Relaxed point defects in AlN (P63mc)

Each is one defect in a periodic cell, named by the atoms that it adds and removes. Nearby atoms may have rearranged, and its site needn't be the most stable one. Unless it was free, the lattice is the bulk crystal's, which may come from another functional.

Pd in place of one Al atom (Al31N32Pd, charge +3), loosely relaxed in HSE06:
64
Lattice="-1.5534 8.0718 -4.9788 -1.5534 8.0718 4.9788 7.7671 2.6906 -4.9788" pbc="T T T"
N 4.662 9.859 -8.056
Al 6.217 8.96 -7.47
Al 4.597 11.621 -7.458
N 4.658 6.28 -5.581
N 0.028 8.953 -5.597
N 3.097 8.965 -5.583
N 6.22 8.962 -5.58
N 1.56 11.662 -5.581
N 4.668 11.657 -5.579
N 3.102 14.352 -5.576
N 4.662 17.033 -5.581
Al 3.098 7.181 -4.98
Al 4.663 9.855 -5
Al 3.112 12.573 -4.998
Al 4.648 15.234 -4.998
Al 4.587 4.534 -4.948
Al 6.134 7.214 -4.948
Al 1.626 9.916 -4.948
N 1.558 4.486 -3.099
N 4.659 4.487 -3.081
N -0.001 7.17 -3.082
N 3.106 7.175 -3.088
N 6.211 7.174 -3.082
N -1.551 9.863 -3.108
N 1.558 9.868 -3.082
N 4.662 9.861 -3.099
N 0.007 12.558 -3.077
N 3.105 12.559 -3.093
N 1.551 15.247 -3.092
N 4.657 15.247 -3.094
Al 4.641 11.646 -2.603
Al 3.102 3.587 -2.502
Al 1.565 6.274 -2.504
Al 4.651 6.284 -2.486
Al 0.067 8.93 -2.48
Al 3.117 8.96 -2.505
Al 6.212 8.973 -2.501
Al -1.552 11.733 -2.479
Al 1.563 11.66 -2.492
Al 0.007 14.363 -2.5
Al 3.1 14.354 -2.508
Al 1.546 17.028 -2.5
N 0.01 3.645 -0.624
N 1.546 6.275 -0.606
N 0.002 8.967 -0.598
N 3.106 8.976 -0.606
N 4.615 11.622 -0.624
N -1.548 11.653 -0.599
N 1.562 11.658 -0.601
N -0.002 14.36 -0.604
Pd -0.015 1.803 -0.091
Al 1.64 4.526 0.036
Al -0.003 7.164 -0.012
Al 3.11 7.173 -0.002
Al 4.668 9.77 0.036
Al -1.548 9.862 -0.023
Al 1.561 9.873 -0.012
Al 0.01 12.56 -0.021
Al -1.561 15.159 0.031
N -0.002 7.173 1.89
N -1.557 9.868 1.914
N 1.554 9.868 1.89
Al 0.013 8.961 2.381
Al -1.552 11.683 2.376

Pd in place of one Al atom (Al31N32Pd, charge +2, atomic moments summing to 0.8 μB), loosely relaxed in HSE06:
64
Lattice="-1.5534 8.0718 -4.9788 -1.5534 8.0718 4.9788 7.7671 2.6906 -4.9788" pbc="T T T"
N 4.664 9.869 -8.052
Al 6.214 8.967 -7.46
Al 4.615 11.642 -7.462
N 4.647 6.287 -5.57
N 0.151 8.88 -5.597
N 3.129 8.971 -5.572
N 6.216 8.97 -5.568
N 1.554 11.655 -5.566
N 4.667 11.668 -5.571
N 3.098 14.356 -5.565
N 4.665 17.044 -5.566
Al 3.094 7.183 -4.977
Al 4.671 9.87 -4.985
Al 3.106 12.572 -4.987
Al 4.647 15.241 -4.987
Al 4.593 4.533 -4.941
Al 6.137 7.213 -4.94
Al 1.632 9.89 -4.945
N 1.55 4.479 -3.083
N 4.651 4.492 -3.065
N 0.003 7.164 -3.068
N 3.103 7.178 -3.081
N 6.203 7.182 -3.065
N -1.548 9.865 -3.103
N 1.566 9.87 -3.069
N 4.664 9.872 -3.082
N 0 12.553 -3.074
N 3.099 12.564 -3.087
N 1.549 15.251 -3.082
N 4.649 15.252 -3.087
Al 4.634 11.658 -2.557
Al 3.099 3.584 -2.487
Al 1.565 6.271 -2.492
Al 4.647 6.287 -2.475
Al 0.052 8.94 -2.487
Al 3.12 8.964 -2.492
Al 6.214 8.98 -2.487
Al -1.559 11.71 -2.483
Al 1.557 11.662 -2.482
Al 0.007 14.353 -2.489
Al 3.097 14.357 -2.493
Al 1.555 17.035 -2.49
N -0.042 3.677 -0.606
N 1.551 6.271 -0.595
N 0.002 8.969 -0.593
N 3.114 8.978 -0.595
N -1.557 11.651 -0.592
N 1.556 11.659 -0.59
N 4.569 11.653 -0.606
N 0.01 14.331 -0.594
Pd 0.029 1.782 -0.115
Al 1.604 4.507 0.033
Al 0 7.165 -0.007
Al 3.105 7.178 0.005
Al 4.668 9.812 0.034
Al -1.547 9.863 0
Al 1.563 9.873 -0.007
Al 0.004 12.546 -0.007
Al -1.535 15.166 0.034
N 0.002 7.165 1.89
N 1.564 9.871 1.891
N -1.543 9.862 1.956
Al 0.042 8.945 2.43
Al -1.565 11.687 2.422

Pd in place of one Al atom (Al31N32Pd, charge +1, atomic moments summing to 1.6 μB), loosely relaxed in HSE06:
64
Lattice="-1.5534 8.0718 -4.9788 -1.5534 8.0718 4.9788 7.7671 2.6906 -4.9788" pbc="T T T"
N 4.661 9.862 -8.051
Al 6.214 8.967 -7.461
Al 4.626 11.642 -7.47
N 4.66 6.28 -5.568
N 0.154 8.881 -5.595
N 3.128 8.972 -5.571
N 6.213 8.985 -5.569
N 1.56 11.66 -5.568
N 4.666 11.667 -5.572
N 3.104 14.353 -5.57
N 4.664 17.037 -5.568
Al 4.607 4.504 -4.957
Al 3.101 7.18 -4.982
Al 6.171 7.213 -4.957
Al 1.607 9.883 -4.957
Al 4.669 9.87 -4.986
Al 3.108 12.568 -4.986
Al 4.652 15.241 -4.986
N 1.557 4.485 -3.089
N 4.651 4.489 -3.07
N 0.003 7.166 -3.07
N 3.107 7.176 -3.086
N 6.207 7.183 -3.07
N -1.553 9.867 -3.084
N 1.564 9.869 -3.07
N 4.663 9.865 -3.089
N 0.006 12.559 -3.072
N 3.101 12.56 -3.089
N 1.556 15.247 -3.075
N 4.655 15.252 -3.089
Al 3.1 3.583 -2.489
Al 1.566 6.275 -2.489
Al 4.653 6.284 -2.485
Al 0.037 8.949 -2.491
Al 3.117 8.962 -2.489
Al 6.215 8.979 -2.489
Al 4.629 11.644 -2.52
Al -1.554 11.7 -2.491
Al 1.556 11.662 -2.482
Al 0.007 14.354 -2.486
Al 3.107 14.351 -2.491
Al 1.555 17.034 -2.487
N 0.002 3.766 -0.614
N 1.567 6.29 -0.593
N -0.002 8.971 -0.593
N 3.105 8.953 -0.593
N 4.508 11.57 -0.614
N -1.557 11.653 -0.593
N 1.54 11.654 -0.591
N 0.009 14.333 -0.591
Pd -0.005 1.798 -0.1
Al 1.598 4.519 0.022
Al 0.006 7.169 -0.009
Al 3.11 7.175 0.007
Al 4.653 9.811 0.023
Al -1.55 9.865 0.008
Al 1.563 9.866 -0.009
Al 0.001 12.549 -0.007
Al -1.541 15.194 0.022
N 0.004 7.168 1.889
N 1.562 9.868 1.889
N -1.552 9.866 1.967
Al 0.036 8.949 2.458
Al -1.555 11.697 2.459

Pd in place of one Al atom (Al31N32Pd, atomic moments summing to 2.4 μB), loosely relaxed in HSE06:
64
Lattice="-1.5534 8.0718 -4.9788 -1.5534 8.0718 4.9788 7.7671 2.6906 -4.9788" pbc="T T T"
N 4.661 9.867 -8.056
Al 3.107 8.97 -7.467
Al 6.215 8.971 -7.468
Al 4.643 11.65 -7.444
N 4.658 6.281 -5.568
N 0.149 8.884 -5.636
N 3.128 8.969 -5.571
N 6.211 8.987 -5.574
N 1.554 11.658 -5.571
N 3.106 14.352 -5.576
N 4.664 17.043 -5.57
N 4.643 11.657 -5.547
Al 3.102 7.179 -4.982
Al 6.194 7.2 -4.973
Al 1.584 9.869 -4.972
Al 4.666 9.866 -4.981
Al 3.099 12.564 -4.982
Al 4.65 15.252 -4.982
N 1.563 4.486 -3.092
N 4.658 4.485 -3.076
N 0.008 7.17 -3.075
N 3.108 7.176 -3.085
N 6.213 7.179 -3.076
N 1.563 9.864 -3.075
N 4.665 9.858 -3.092
N 0 12.558 -3.078
N 3.094 12.568 -3.092
N 1.551 15.25 -3.077
N 4.645 15.255 -3.093
N -1.549 9.865 -2.89
Al 3.105 3.585 -2.492
Al 1.564 6.272 -2.489
Al 4.661 6.279 -2.494
Al 0.025 8.956 -2.464
Al 3.119 8.965 -2.489
Al 6.216 8.974 -2.492
Al -1.553 11.682 -2.465
Al 1.553 11.659 -2.489
Al 4.645 11.655 -2.529
Al 0 14.352 -2.488
Al 3.104 14.353 -2.49
N -0.002 3.759 -0.657
N 4.512 11.578 -0.657
N 1.572 6.285 -0.593
N 0.022 8.957 -0.567
N 3.111 8.952 -0.593
N -1.559 11.678 -0.568
N 1.538 11.655 -0.595
N 0.011 14.334 -0.593
Pd 0 1.795 -0.005
Al 1.571 4.501 0.007
Al 0.009 7.162 -0.005
Al 3.11 7.174 0.003
Al 4.656 9.844 0.007
Al -1.549 9.865 -0.03
Al 1.57 9.867 -0.005
Al 0.003 12.553 -0.002
Al 3.076 12.563 0.006
Al -1.54 15.221 0.007
N 0.001 7.163 1.885
N -1.554 9.867 1.891
N 1.565 9.873 1.885
Al 0.015 8.962 2.448
Al -1.556 11.676 2.449

Pd in place of one Al atom (Al31N32Pd, charge -1, atomic moments summing to 1.7 μB), relaxed in HSE06:
64
Lattice="-1.5534 8.0718 -4.9788 -1.5534 8.0718 4.9788 7.7671 2.6906 -4.9788" pbc="T T T"
N 4.66 9.874 -8.061
Al 3.111 8.976 -7.463
Al 6.21 8.974 -7.467
Al 4.65 11.664 -7.455
N 0.266 8.807 -5.657
N 4.648 6.287 -5.571
N 3.158 8.973 -5.57
N 6.202 9.002 -5.575
N 1.548 11.653 -5.57
N 3.101 14.353 -5.576
N 4.664 17.044 -5.571
N 4.639 11.665 -5.547
Al 3.096 7.181 -4.989
Al 6.188 7.204 -4.975
Al 1.592 9.85 -4.979
Al 4.671 9.88 -4.974
Al 3.092 12.563 -4.983
Al 4.647 15.255 -4.984
N 1.56 4.483 -3.086
N 4.649 4.49 -3.073
N 0.007 7.163 -3.072
N 3.104 7.178 -3.088
N 6.202 7.184 -3.072
N 1.565 9.865 -3.073
N 4.664 9.863 -3.086
N -0.006 12.554 -3.082
N 3.087 12.572 -3.096
N 1.546 15.252 -3.074
N 4.636 15.257 -3.099
N -1.551 9.866 -2.869
Al 3.102 3.582 -2.49
Al 1.561 6.271 -2.487
Al 4.656 6.281 -2.494
Al 0.013 8.961 -2.475
Al 3.117 8.968 -2.487
Al 6.216 8.977 -2.49
Al -1.562 11.669 -2.476
Al 1.548 11.659 -2.49
Al 4.642 11.662 -2.504
Al -0.004 14.345 -2.483
Al 3.101 14.355 -2.488
N -0.036 3.813 -0.659
N 4.472 11.585 -0.657
N 1.577 6.29 -0.593
N 3.113 8.949 -0.593
N 0.021 8.958 -0.568
N -1.566 11.676 -0.568
N 1.528 11.652 -0.597
N 0.023 14.301 -0.59
Pd 0.046 1.785 -0.029
Al 1.547 4.493 -0.002
Al 0.007 7.162 -0.011
Al 3.109 7.177 0.005
Al -1.551 9.866 -0.022
Al 1.571 9.866 -0.009
Al 4.658 9.87 -0.002
Al -0.002 12.538 0.004
Al 3.079 12.566 0.002
Al -1.522 15.215 0.001
N 0.001 7.152 1.875
N -1.546 9.864 1.907
N 1.574 9.876 1.877
Al 0.035 8.947 2.475
Al -1.565 11.68 2.476

Pd in place of one Al atom (Al31N32Pd, charge -2, atomic moments summing to 0.8 μB), loosely relaxed in HSE06:
64
Lattice="-1.5534 8.0718 -4.9788 -1.5534 8.0718 4.9788 7.7671 2.6906 -4.9788" pbc="T T T"
N 4.657 9.867 -8.054
Al 6.215 8.974 -7.46
Al 3.101 8.976 -7.449
Al 4.636 11.653 -7.426
N 0.209 8.857 -5.683
N 4.643 6.289 -5.559
N 3.142 8.97 -5.556
N 6.21 8.986 -5.567
N 1.55 11.656 -5.565
N 3.108 14.35 -5.574
N 4.661 17.051 -5.564
N 4.593 11.63 -5.519
Al 0.014 7.196 -4.989
Al 3.094 7.184 -4.976
Al 6.223 7.163 -4.986
Al 1.544 9.851 -4.981
Al 4.666 9.862 -4.96
Al 3.084 12.557 -4.966
Al 4.646 15.269 -4.969
N 1.567 4.485 -3.086
N 4.647 4.488 -3.066
N 0.013 7.164 -3.071
N 3.105 7.179 -3.073
N 6.21 7.182 -3.073
N 1.579 9.866 -3.063
N 4.673 9.852 -3.083
N 0 12.56 -3.074
N 3.081 12.582 -3.09
N 1.545 15.253 -3.068
N 4.629 15.261 -3.091
N -1.545 9.853 -2.554
Al 3.1 3.585 -2.482
Al 1.56 6.262 -2.475
Al 4.663 6.278 -2.493
Al 3.129 8.974 -2.471
Al 6.217 8.975 -2.482
Al 1.555 11.661 -2.475
Al 4.668 11.675 -2.512
Al -0.006 14.352 -2.473
Al 3.101 14.356 -2.476
Al 0.037 8.955 -2.443
Al -1.554 11.677 -2.45
N -0.013 3.77 -0.71
N 4.462 11.571 -0.701
N 1.585 6.267 -0.58
N 3.128 8.937 -0.578
N 1.524 11.659 -0.584
N 0.015 14.326 -0.581
N 0.082 8.922 -0.536
N -1.566 11.73 -0.543
Al -1.546 9.858 -0.169
Al 1.53 4.451 -0.005
Al 0.02 7.144 0.008
Al 3.111 7.168 0.011
Al 1.59 9.867 0.006
Al 4.663 9.902 -0.009
Al 0 12.558 0.015
Al 3.115 12.552 -0.003
Pd -0.002 1.865 0.241
N -1.552 9.861 1.804
N -0.001 7.149 1.887
N 1.577 9.884 1.885
Al -1.562 11.641 2.444
Al -0.004 8.974 2.466

Pd in place of one Al atom (Al31N32Pd, charge -3), loosely relaxed in HSE06:
64
Lattice="-1.5534 8.0718 -4.9788 -1.5534 8.0718 4.9788 7.7671 2.6906 -4.9788" pbc="T T T"
N 4.65 9.853 -8.043
Al 6.213 8.965 -7.45
Al 3.093 8.976 -7.44
Al 4.638 11.646 -7.444
N 0.234 8.83 -5.73
N 4.636 6.292 -5.557
N 6.192 8.997 -5.562
N 1.548 11.659 -5.571
N 3.11 14.349 -5.573
N 4.659 17.049 -5.569
N 3.125 8.973 -5.547
N 4.574 11.626 -5.52
Al -0.009 7.215 -4.977
Al 3.085 7.188 -4.97
Al 6.228 7.158 -4.986
Al 1.504 9.858 -4.973
Al 4.651 9.866 -4.96
Al 3.079 12.555 -4.968
Al 4.65 15.271 -4.975
N 1.573 4.48 -3.095
N 4.644 4.489 -3.072
N 0.017 7.144 -3.059
N 3.103 7.177 -3.066
N 6.2 7.189 -3.07
N 1.59 9.866 -3.055
N 4.674 9.852 -3.085
N 0.011 12.575 -3.061
N 3.08 12.586 -3.092
N 1.542 15.254 -3.059
N 4.621 15.258 -3.099
Al 3.099 3.582 -2.487
Al 1.56 6.248 -2.461
Al 4.662 6.276 -2.492
Al 0.013 8.96 -2.487
Al 3.136 8.976 -2.461
Al 6.218 8.978 -2.484
N -1.566 9.855 -2.451
Al -1.553 11.666 -2.488
Al 1.558 11.662 -2.471
Al 4.674 11.679 -2.511
Al -0.013 14.36 -2.463
Al 3.1 14.357 -2.473
N -0.021 3.844 -0.737
N 4.453 11.558 -0.714
N 1.601 6.266 -0.57
N 0.098 8.914 -0.551
N 3.142 8.933 -0.57
N -1.565 11.747 -0.553
N 1.526 11.663 -0.584
N 0.009 14.33 -0.572
Al -1.546 9.86 -0.226
Al 1.514 4.428 0.005
Al 0.022 7.137 -0.009
Al 3.115 7.169 0.018
Al 1.598 9.866 -0.008
Al 4.683 9.923 0.002
Al -0.003 12.561 0.009
Al 3.134 12.55 -0.008
Pd 0.112 1.815 0.353
N -1.554 9.865 1.779
N -0.003 7.145 1.871
N 1.58 9.885 1.872
Al -0.009 8.975 2.438
Al -1.563 11.642 2.452
